Relaxed structures: P6/mmm YB2(10-10) on Fm-3m CeO2(111)

2 cells of YB2(10-10) on 2 of CeO2(111), with [0001] along [10-1]; the film is strained by +0.8% and −0.7% in the plane and +0.1% along its normal. The learned potential PET-MAD placed the film on the substrate, for up to three pairs of terminations. DFT then relaxed up to 6 Å on each side of the interface, with the rest of the substrate held and the rest of the film rigid, and the same atoms of each slab alone.

The interface (20 B, 12 Ce, 24 O and 10 Y atoms), relaxed in r2SCAN+rVV10:
66
Lattice="3.8341 0 0 0 6.6408 0 0 0 44.8" pbc="T T F"
O 0.004 0.002 6.656
O 1.921 3.322 6.656
Ce 1.919 1.106 7.411
Ce 0.002 4.427 7.411
O 0.002 2.215 8.21
O 1.919 5.535 8.21
O 1.918 1.107 9.731
O 0.001 4.428 9.731
Ce 3.832 2.216 10.527
Ce 1.915 5.536 10.527
O 0 0 11.301
O 1.917 3.32 11.301
O 0 2.214 12.864
O 1.917 5.534 12.864
Ce 0 0 13.646
Ce 1.917 3.32 13.646
O 1.917 1.107 14.429
O 0 4.427 14.429
O 0 0 15.994
O 1.917 3.32 15.994
Ce 1.917 1.107 16.777
Ce 0 4.427 16.777
O 0 2.214 17.559
O 1.917 5.534 17.559
O 1.918 1.106 19.166
O 3.833 4.427 19.166
Ce 3.829 2.212 19.876
Ce 1.922 5.532 19.876
O 1.904 3.319 20.798
O 0.012 6.64 20.799
O 3.81 2.204 22.471
O 1.941 5.524 22.471
Ce 0.048 0.009 23.01
Ce 1.869 3.329 23.01
O 2.005 1.046 24.435
O 3.744 4.365 24.436
B 1.026 0.867 25.453
B 0.891 4.188 25.453
Y 2.85 2.594 26.081
Y 2.9 5.915 26.081
B 0.985 0.952 27.166
B 0.932 4.272 27.166
B 0.962 2.617 28.099
B 0.954 5.938 28.099
Y 2.891 0.955 28.999
Y 2.86 4.276 28.999
B 0.963 2.618 29.98
B 0.954 5.938 29.98
B 0.958 0.956 30.923
B 0.958 4.277 30.923
Y 2.875 2.616 31.874
Y 2.875 5.936 31.874
B 0.959 0.957 32.825
B 0.959 4.277 32.825
B 0.959 2.616 33.76
B 0.959 5.936 33.76
Y 2.876 0.957 34.764
Y 2.876 4.277 34.764
B 0.958 2.618 35.633
B 0.958 5.938 35.633
B 0.958 0.952 36.529
B 0.958 4.272 36.529
Y 2.872 2.614 37.913
Y 2.872 5.935 37.913
B 0.955 0.955 38.164
B 0.955 4.275 38.164

The strained slab of P6/mmm YB2(10-10) alone (20 B and 10 Y atoms), relaxed in r2SCAN+rVV10:
30
Lattice="3.8341 0 0 0 6.6408 0 0 0 25.6" pbc="T T F"
B 0.958 0.939 6.507
B 0.958 4.26 6.507
Y 2.875 2.599 6.756
Y 2.875 5.92 6.756
B 0.959 0.938 8.133
B 0.959 4.259 8.133
B 0.96 2.599 9.044
B 0.96 5.92 9.044
Y 2.876 0.939 9.912
Y 2.876 4.26 9.912
B 0.959 2.599 10.914
B 0.959 5.92 10.914
B 0.959 0.94 11.849
B 0.959 4.26 11.849
Y 2.876 2.599 12.8
Y 2.876 5.92 12.8
B 0.96 0.94 13.751
B 0.96 4.26 13.751
B 0.96 2.599 14.686
B 0.96 5.92 14.686
Y 2.877 0.94 15.69
Y 2.877 4.26 15.69
B 0.96 2.601 16.559
B 0.96 5.921 16.559
B 0.959 0.935 17.455
B 0.959 4.256 17.455
Y 2.873 2.598 18.839
Y 2.873 5.918 18.839
B 0.956 0.938 19.09
B 0.956 4.259 19.09

The interface (20 B, 12 Ce, 24 O and 10 Y atoms), relaxed in r2SCAN+rVV10:
66
Lattice="3.8341 0 0 0 6.6408 0 0 0 44.8" pbc="T T F"
O 0.004 0.002 6.553
O 1.921 3.322 6.553
Ce 1.919 1.106 7.308
Ce 0.002 4.427 7.308
O 0.002 2.215 8.107
O 1.919 5.535 8.107
O 1.918 1.107 9.628
O 0.001 4.428 9.628
Ce 3.832 2.216 10.424
Ce 1.915 5.536 10.424
O 0 0 11.198
O 1.917 3.32 11.198
O 0 2.214 12.761
O 1.917 5.534 12.761
Ce 0 0 13.543
Ce 1.917 3.32 13.543
O 1.917 1.107 14.326
O 0 4.427 14.326
O 0 0 15.891
O 1.917 3.32 15.891
Ce 1.917 1.107 16.674
Ce 0 4.427 16.674
O 0 2.214 17.456
O 1.917 5.534 17.456
O 1.918 1.105 19.048
O 0 4.425 19.048
Ce 3.833 2.211 19.784
Ce 1.919 5.532 19.784
O 1.914 3.317 20.657
O 0.004 6.637 20.656
O 0.003 2.213 22.246
O 1.916 5.536 22.246
Ce 1.881 3.307 22.9
Ce 0.038 6.627 22.899
O 1.975 1.176 23.964
O 3.78 4.495 23.955
B 2.743 1.278 25.132
B 3.023 4.596 25.132
B 2.872 2.917 25.948
B 2.896 6.235 25.947
Y 0.874 1.251 26.741
Y 1.059 4.571 26.747
B 2.876 2.909 27.785
B 2.893 6.23 27.785
B 2.867 1.25 28.716
B 2.901 4.57 28.716
Y 0.965 2.91 29.655
Y 0.97 6.23 29.655
B 2.885 1.25 30.603
B 2.885 4.571 30.603
B 2.884 2.91 31.558
B 2.884 6.23 31.558
Y 0.967 1.249 32.509
Y 0.967 4.569 32.509
B 2.883 2.91 33.456
B 2.883 6.23 33.456
B 2.883 1.25 34.389
B 2.883 4.57 34.389
Y 0.966 2.909 35.384
Y 0.966 6.23 35.384
B 2.88 1.25 36.332
B 2.88 4.57 36.332
B 2.882 2.909 37.206
B 2.882 6.23 37.206
Y 0.967 1.249 38.288
Y 0.967 4.569 38.288

The strained slab of P6/mmm YB2(10-10) alone (20 B and 10 Y atoms), relaxed in r2SCAN+rVV10:
30
Lattice="3.8341 0 0 0 6.6408 0 0 0 26.88" pbc="T T F"
B 2.888 0.464 6.784
B 2.888 2.012 6.782
B 2.888 2.962 7.993
B 2.888 6.151 7.992
Y 0.971 4.557 8.312
Y 0.971 1.236 8.488
B 2.887 2.976 9.649
B 2.888 6.138 9.649
B 2.888 1.237 10.57
B 2.888 4.557 10.598
Y 0.97 2.886 11.464
Y 0.97 6.229 11.464
B 2.888 1.237 12.429
B 2.888 4.558 12.429
B 2.887 2.897 13.384
B 2.887 6.217 13.384
Y 0.97 1.236 14.335
Y 0.97 4.556 14.335
B 2.886 2.897 15.282
B 2.886 6.217 15.282
B 2.886 1.237 16.215
B 2.886 4.557 16.215
Y 0.969 2.896 17.21
Y 0.969 6.217 17.21
B 2.883 1.237 18.158
B 2.883 4.557 18.158
B 2.885 2.896 19.032
B 2.885 6.217 19.032
Y 0.97 1.236 20.113
Y 0.97 4.556 20.113

The interface (20 B, 12 Ce, 24 O and 10 Y atoms), relaxed in r2SCAN+rVV10:
66
Lattice="3.8341 0 0 0 6.6408 0 0 0 46.08" pbc="T T F"
O 0.004 0.002 6.752
O 1.921 3.322 6.752
Ce 1.919 1.106 7.507
Ce 0.002 4.427 7.507
O 0.002 2.215 8.305
O 1.919 5.535 8.305
O 1.918 1.107 9.826
O 0.001 4.428 9.826
Ce 3.832 2.216 10.622
Ce 1.915 5.536 10.622
O 0 0 11.396
O 1.917 3.32 11.396
O 0 2.214 12.959
O 1.917 5.534 12.959
Ce 0 0 13.742
Ce 1.917 3.32 13.742
O 1.917 1.107 14.524
O 0 4.427 14.524
O 0 0 16.089
O 1.917 3.32 16.089
Ce 1.917 1.107 16.872
Ce 0 4.427 16.872
O 0 2.214 17.655
O 1.917 5.534 17.655
O 1.917 1.106 19.246
O 0 4.426 19.246
Ce 0 2.212 19.981
Ce 1.917 5.533 19.981
O 1.918 3.318 20.855
O 3.834 6.638 20.855
O 0.01 2.214 22.444
O 1.908 5.535 22.443
Ce 1.888 3.308 23.088
Ce 0.03 6.628 23.087
O 2.038 1.129 24.245
O 3.714 4.449 24.245
Y 2.618 1.262 26.328
Y 3.138 4.582 26.328
B 0.973 2.934 27.57
B 0.95 6.255 27.57
B 0.959 1.268 28.434
B 0.964 4.588 28.434
Y 2.881 2.927 29.336
Y 2.876 6.247 29.336
B 0.963 1.269 30.3
B 0.96 4.589 30.3
B 0.961 2.926 31.249
B 0.961 6.246 31.249
Y 2.878 1.266 32.196
Y 2.878 4.586 32.196
B 0.962 2.927 33.147
B 0.962 6.247 33.147
B 0.961 1.266 34.102
B 0.961 4.587 34.102
Y 2.878 2.926 35.051
Y 2.878 6.247 35.051
B 0.96 1.266 35.99
B 0.96 4.587 35.99
B 0.96 2.927 36.918
B 0.96 6.247 36.918
Y 2.88 1.267 37.911
Y 2.88 4.588 37.911
B 0.961 2.925 38.947
B 0.961 6.245 38.947
B 0.963 1.262 39.412
B 0.963 4.582 39.412

The strained slab of P6/mmm YB2(10-10) alone (20 B and 10 Y atoms), relaxed in r2SCAN+rVV10:
30
Lattice="3.8341 0 0 0 6.6408 0 0 0 26.88" pbc="T T F"
Y 2.88 1.257 7
Y 2.88 4.577 7
B 0.962 2.917 8.046
B 0.962 6.237 8.046
B 0.963 1.257 8.912
B 0.963 4.577 8.912
Y 2.88 2.917 9.847
Y 2.88 6.237 9.847
B 0.963 1.257 10.829
B 0.963 4.577 10.829
B 0.963 2.917 11.759
B 0.963 6.237 11.759
Y 2.88 1.256 12.721
Y 2.88 4.577 12.721
B 0.963 2.918 13.672
B 0.963 6.238 13.672
B 0.963 1.257 14.627
B 0.963 4.577 14.627
Y 2.88 2.917 15.576
Y 2.88 6.237 15.576
B 0.962 1.257 16.515
B 0.962 4.577 16.515
B 0.962 2.917 17.443
B 0.962 6.238 17.443
Y 2.882 1.258 18.436
Y 2.882 4.578 18.436
B 0.962 2.915 19.472
B 0.962 6.236 19.472
B 0.965 1.252 19.937
B 0.965 4.573 19.937
